Relaxed crystal structures

Zr15GeO32 (P1), relaxed in r2SCAN:
{"group": "P1", "cell": {"a": 6.839, "b": 10.321, "c": 7.979, "alpha": 89.68, "beta": 87.5, "gamma": 90.74}, "sites": [["Ge", "1a", 0.288, 0.0139, 0.0323], ["Zr", "1a", 0.7581, 0.0207, 0.5274], ["Zr", "1a", 0.2586, 0.5225, 0.0343], ["Zr", "1a", 0.7568, 0.5177, 0.531], ["Zr", "1a", 0.4858, 0.266, 0.7265], ["Zr", "1a", 0.9921, 0.2674, 0.2125], ["Zr", "1a", 0.4965, 0.7716, 0.7211], ["Zr", "1a", 1.0034, 0.775, 0.2157], ["Zr", "1a", 0.7441, 0.4809, 0.9691], ["Zr", "1a", 0.2426, 0.4758, 0.4722], ["Zr", "1a", 0.7487, 0.9837, 0.9701], ["Zr", "1a", 0.2425, 0.9786, 0.4642], ["Zr", "1a", 0.5038, 0.2297, 0.2782], ["Zr", "1a", -0.0006, 0.2263, 0.7834], ["Zr", "1a", 0.5146, 0.7289, 0.2832], ["Zr", "1a", 0.0108, 0.7296, 0.7772], ["O", "1a", 0.2834, 0.3682, 0.2433], ["O", "1a", 0.7806, 0.3692, 0.7437], ["O", "1a", 0.2978, 0.8716, 0.236], ["O", "1a", 0.7898, 0.8714, 0.7469], ["O", "1a", 0.9135, 0.1458, 0.0102], ["O", "1a", 0.4513, 0.1242, 0.506], ["O", "1a", 0.9653, 0.6324, 0.0106], ["O", "1a", 0.4646, 0.6215, 0.5124], ["O", "1a", 0.7046, 0.123, 0.7515], ["O", "1a", 0.2043, 0.1152, 0.2317], ["O", "1a", 0.7137, 0.6262, 0.7601], ["O", "1a", 0.2155, 0.6263, 0.2636], ["O", "1a", 0.0346, 0.3854, 0.9906], ["O", "1a", 0.5327, 0.3751, 0.4946], ["O", "1a", 0.0609, 0.9078, 0.9989], ["O", "1a", 0.5418, 0.8773, 0.4895], ["O", "1a", 0.5296, 0.0856, 0.101], ["O", "1a", 0.0393, 0.0948, 0.5937], ["O", "1a", 0.5421, 0.5942, 0.0997], ["O", "1a", 0.0412, 0.5893, 0.6052], ["O", "1a", 0.7068, 0.3493, 0.1591], ["O", "1a", 0.2116, 0.3399, 0.6608], ["O", "1a", 0.7232, 0.8414, 0.1462], ["O", "1a", 0.2157, 0.842, 0.648], ["O", "1a", 0.459, 0.404, 0.9074], ["O", "1a", 0.9611, 0.4028, 0.4056], ["O", "1a", 0.457, 0.9101, 0.9045], ["O", "1a", 0.9629, 0.9037, 0.4041], ["O", "1a", 0.2735, 0.1449, 0.8708], ["O", "1a", 0.7834, 0.1549, 0.3454], ["O", "1a", 0.2917, 0.6584, 0.8509], ["O", "1a", 0.796, 0.6576, 0.3515]]}

ZrGeO3 (R-3), relaxed in r2SCAN:
{"group": "R-3", "cell": {"a": 5.334, "c": 20.063}, "sites": [["Zr", "6c", 0, 0, 0.3313], ["Ge", "6c", 0, 0, 0.1015], ["O", "18f", 0.325, -0.0024, 0.0543]]}

Zr4As2O13 (C2), relaxed in r2SCAN:
{"group": "C2", "cell": {"a": 19.425, "b": 5.331, "c": 5.33, "beta": 98.17}, "sites": [["Zr", "4c", 0.3023, 0.042, 0.5166], ["Zr", "4c", 0.3117, 0.4436, 0.0648], ["As", "4c", 0.4197, 0.8889, 0.8942], ["O", "4c", 0.2703, 0.7254, 0.7822], ["O", "4c", 0.2615, 0.7476, 0.2609], ["O", "4c", 0.3617, 0.1207, 0.932], ["O", "4c", 0.408, 0.6361, 0.0632], ["O", "4c", 0.4025, 0.8572, 0.581], ["O", "4c", 0.3503, 0.3377, 0.4142], ["O", "2a", 0, 0.5234, 0]]}

Zr4As2O13 (C2), relaxed in r2SCAN:
{"group": "C2", "cell": {"a": 20.349, "b": 4.959, "c": 6.052, "beta": 106.09}, "sites": [["Zr", "4c", 0.312, 0.5265, 0.9385], ["Zr", "4c", 0.3223, 1.032, 0.5008], ["As", "4c", 0.424, 0.569, 0.3654], ["O", "4c", 0.2733, 0.733, 0.6393], ["O", "4c", 0.2801, 0.8421, 0.1407], ["O", "4c", 0.3513, 0.2469, 0.7736], ["O", "4c", 0.3618, 0.3279, 0.3033], ["O", "4c", 0.4164, 0.6824, 0.1022], ["O", "4c", 0.4115, 0.798, 0.551], ["O", "2b", 0, 0.901, 0.5]]}

Zr15GeO32 (I-42m), relaxed in r2SCAN:
{"group": "I-42m", "cell": {"a": 10.167, "c": 10.413}, "sites": [["Ge", "2a", 0, 0, 0], ["Zr", "2b", 0, 0, 0.5], ["Zr", "4c", 0, 0.5, 0], ["Zr", "8i", 0.2458, 0.2458, -0.0034], ["Zr", "16j", 0.2507, -0.0058, 0.2546], ["O", "8i", 0.1059, 0.1059, 0.0908], ["O", "8i", 0.1266, 0.1266, 0.3451], ["O", "8i", 0.1242, 0.1242, 0.5955], ["O", "8i", 0.1466, 0.1466, 0.8412], ["O", "16j", 0.1291, 0.3582, 0.1463], ["O", "16j", 0.1132, 0.3747, 0.3966]]}

Zr3GeO8 (Fmm2), relaxed in r2SCAN:
{"group": "Fmm2", "cell": {"a": 13.978, "b": 7.18, "c": 10.659}, "sites": [["Ge", "8d", 0.1156, 0, 0], ["Zr", "8d", 0.3668, 0, 0.0148], ["Zr", "8c", 0, 0.2577, 0.2587], ["Zr", "8b", 0.25, 0.25, 0.2641], ["O", "4a", 0, 0, 0.0929], ["O", "4a", 0, 0, 0.5897], ["O", "4a", 0, 0, 0.3452], ["O", "4a", 0, 0, 0.852], ["O", "8d", 0.2241, 0, 0.0938], ["O", "8d", 0.222, 0, 0.347], ["O", "16e", 0.1265, 0.2229, 0.9258], ["O", "16e", 0.1276, 0.2962, 0.1724]]}

Zr15O29(TeO3) (P1), relaxed in r2SCAN:
{"group": "P1", "cell": {"a": 6.827, "b": 10.463, "c": 8.025, "alpha": 89.86, "beta": 87.94, "gamma": 90.17}, "sites": [["Te", "1a", 0.2923, 0.0237, 0.0248], ["Zr", "1a", 0.7574, 0.02, 0.5319], ["Zr", "1a", 0.2568, 0.5204, 0.0333], ["Zr", "1a", 0.7614, 0.5213, 0.5312], ["Zr", "1a", 0.4982, 0.2726, 0.7155], ["Zr", "1a", 0.9939, 0.2687, 0.2152], ["Zr", "1a", 0.4931, 0.7668, 0.7118], ["Zr", "1a", 0.9935, 0.7718, 0.2164], ["Zr", "1a", 0.7421, 0.4781, 0.9691], ["Zr", "1a", 0.2409, 0.4781, 0.4669], ["Zr", "1a", 0.7617, 0.9762, 0.9623], ["Zr", "1a", 0.2425, 0.9791, 0.4679], ["Zr", "1a", 0.506, 0.2333, 0.2905], ["Zr", "1a", 0.003, 0.2295, 0.7832], ["Zr", "1a", 0.5077, 0.7283, 0.2825], ["Zr", "1a", 0.0069, 0.7279, 0.7838], ["O", "1a", 0.2882, 0.3744, 0.2359], ["O", "1a", 0.7864, 0.3711, 0.7369], ["O", "1a", 0.2864, 0.8654, 0.246], ["O", "1a", 0.7863, 0.8701, 0.7334], ["O", "1a", 0.9453, 0.1294, 0.0118], ["O", "1a", 0.4662, 0.1214, 0.5165], ["O", "1a", 0.9642, 0.6173, 0.0131], ["O", "1a", 0.4641, 0.6211, 0.514], ["O", "1a", 0.7136, 0.1283, 0.7602], ["O", "1a", 0.2188, 0.1359, 0.2758], ["O", "1a", 0.715, 0.6274, 0.7612], ["O", "1a", 0.2126, 0.6263, 0.2624], ["O", "1a", 0.0374, 0.3768, 0.9865], ["O", "1a", 0.5377, 0.3784, 0.4865], ["O", "1a", 0.0203, 0.8658, 0.9827], ["O", "1a", 0.5367, 0.8782, 0.4882], ["O", "1a", 0.5417, 0.0869, 0.1055], ["O", "1a", 0.0422, 0.0835, 0.6143], ["O", "1a", 0.5428, 0.587, 0.1072], ["O", "1a", 0.0434, 0.5833, 0.6084], ["O", "1a", 0.7056, 0.3381, 0.1447], ["O", "1a", 0.2111, 0.3337, 0.642], ["O", "1a", 0.703, 0.8411, 0.1464], ["O", "1a", 0.209, 0.835, 0.643], ["O", "1a", 0.4585, 0.414, 0.8901], ["O", "1a", 0.9584, 0.4115, 0.3922], ["O", "1a", 0.4693, 0.9191, 0.8844], ["O", "1a", 0.9592, 0.9151, 0.3905], ["O", "1a", 0.2964, 0.1651, 0.8628], ["O", "1a", 0.7903, 0.1628, 0.3568], ["O", "1a", 0.2938, 0.6652, 0.8598], ["O", "1a", 0.7934, 0.6637, 0.3587]]}

Zr7O13(TeO3) (P1), relaxed in r2SCAN:
{"group": "P1", "cell": {"a": 7.383, "b": 7.209, "c": 7.402, "alpha": 60.81, "beta": 58.86, "gamma": 60.61}, "sites": [["Te", "1a", 0.0455, 0.2173, 0.0043], ["Zr", "1a", 0.5046, 0.7431, 0.5265], ["Zr", "1a", 0.4987, 0.2603, 0.4629], ["Zr", "1a", 0.9926, 0.7498, 0.98], ["Zr", "1a", 0.4784, 0.2763, 0.9975], ["Zr", "1a", 0.9669, 0.7751, 0.5038], ["Zr", "1a", 0.022, 0.2264, 0.505], ["Zr", "1a", 0.5333, 0.7242, 0.0022], ["O", "1a", 0.2075, 0.9127, 0.1604], ["O", "1a", 0.7047, 0.4072, 0.671], ["O", "1a", 0.1523, 0.4548, 0.4865], ["O", "1a", 0.6566, 0.958, 0.9807], ["O", "1a", 0.3359, 0.2618, 0.7997], ["O", "1a", 0.8417, 0.7752, 0.2935], ["O", "1a", 0.046, 0.0764, 0.8328], ["O", "1a", 0.5246, 0.5889, 0.3438], ["O", "1a", 0.8351, 0.1455, 0.4218], ["O", "1a", 0.3431, 0.6533, 0.8818], ["O", "1a", 0.404, 0.096, 0.3666], ["O", "1a", 0.8947, 0.6127, 0.8599], ["O", "1a", 0.1213, 0.3822, 0.1549], ["O", "1a", 0.61, 0.8805, 0.6547], ["O", "1a", 0.1393, 0.8628, 0.596], ["O", "1a", 0.6034, 0.3814, 0.1085]]}

Zr7SnO16 (P-1), relaxed in r2SCAN:
{"group": "P-1", "cell": {"a": 10.309, "b": 7.451, "c": 7.471, "alpha": 88.28, "beta": 96.06, "gamma": 96.77}, "sites": [["Sn", "2i", 0.1346, 0.0837, 0.1184], ["Zr", "2i", 0.6374, 0.0843, 0.1249], ["Zr", "2i", 0.1372, 0.5847, 0.6271], ["Zr", "2i", 0.6369, 0.5868, 0.6219], ["Zr", "2i", 0.137, 0.1269, 0.586], ["Zr", "2i", 0.6392, 0.1236, 0.5831], ["Zr", "2i", 0.1379, 0.6248, 0.0877], ["Zr", "2i", 0.6372, 0.6261, 0.0825], ["O", "2i", 0.2739, 0.3861, 0.6439], ["O", "2i", 0.7741, 0.3831, 0.641], ["O", "2i", 0.2719, 0.8917, 0.1426], ["O", "2i", 0.7761, 0.883, 0.1373], ["O", "2i", 0.2793, 0.1408, 0.397], ["O", "2i", 0.7747, 0.1419, 0.379], ["O", "2i", 0.2761, 0.6393, 0.8913], ["O", "2i", 0.7762, 0.6494, 0.8777], ["O", "2i", 0.4682, 0.162, 0.985], ["O", "2i", 0.9662, 0.1621, 0.9856], ["O", "2i", 0.4656, 0.6616, 0.4893], ["O", "2i", 0.9677, 0.6609, 0.4852], ["O", "2i", 0.4675, 0.987, 0.6627], ["O", "2i", 0.9637, 0.9833, 0.661], ["O", "2i", 0.4652, 0.4878, 0.1611], ["O", "2i", 0.9664, 0.4855, 0.1599]]}
